Relaxed crystal structures

Ba2Ca(BO3)2 (C2/m), relaxed in PBE:
{"group": "C2/m", "cell": {"a": 9.726, "b": 5.47, "c": 6.761, "beta": 119.49}, "sites": [["Ba", "4i", 0.2103, 0, 0.6863], ["Ca", "2a", 0, 0, 0], ["B", "4i", 0.439, 0, 0.2429], ["O", "4i", 0.2783, 0, 0.1704], ["O", "8j", 0.0204, 0.2799, 0.2739]]}

LaB3O6 (C2/c), relaxed in PBE:
{"group": "I2/c", "cell": {"a": 6.595, "b": 8.23, "c": 7.995, "beta": 93.39}, "sites": [["La", "4e", 0, 0.0479, 0.25], ["B", "4e", 0, 0.4729, 0.25], ["B", "8f", 0.1031, 0.3196, 0.5224], ["O", "8f", 0.1393, 0.3655, 0.3552], ["O", "8f", 0.1367, 0.4361, 0.6473], ["O", "8f", 0.045, 0.1657, 0.5466]]}

LuAl(BO3)2 (R-3), relaxed in PBE:
{"group": "R-3", "cell": {"a": 4.712, "c": 15.223}, "sites": [["Lu", "3a", 0, 0, 0], ["Al", "3b", 0, 0, 0.5], ["B", "6c", 0, 0, 0.2389], ["O", "18f", 0.2748, -0.0351, 0.2419]]}

LuB3O6 (Ibam), relaxed in PBE:
{"group": "Ibam", "cell": {"a": 6.045, "b": 8.372, "c": 7.73}, "sites": [["Lu", "4a", 0, 0, 0.25], ["B", "4b", 0.5, 0, 0.25], ["B", "8j", 0.1227, 0.3128, 0], ["O", "8j", 0.0679, 0.1575, 0], ["O", "16k", 0.156, 0.3991, 0.153]]}
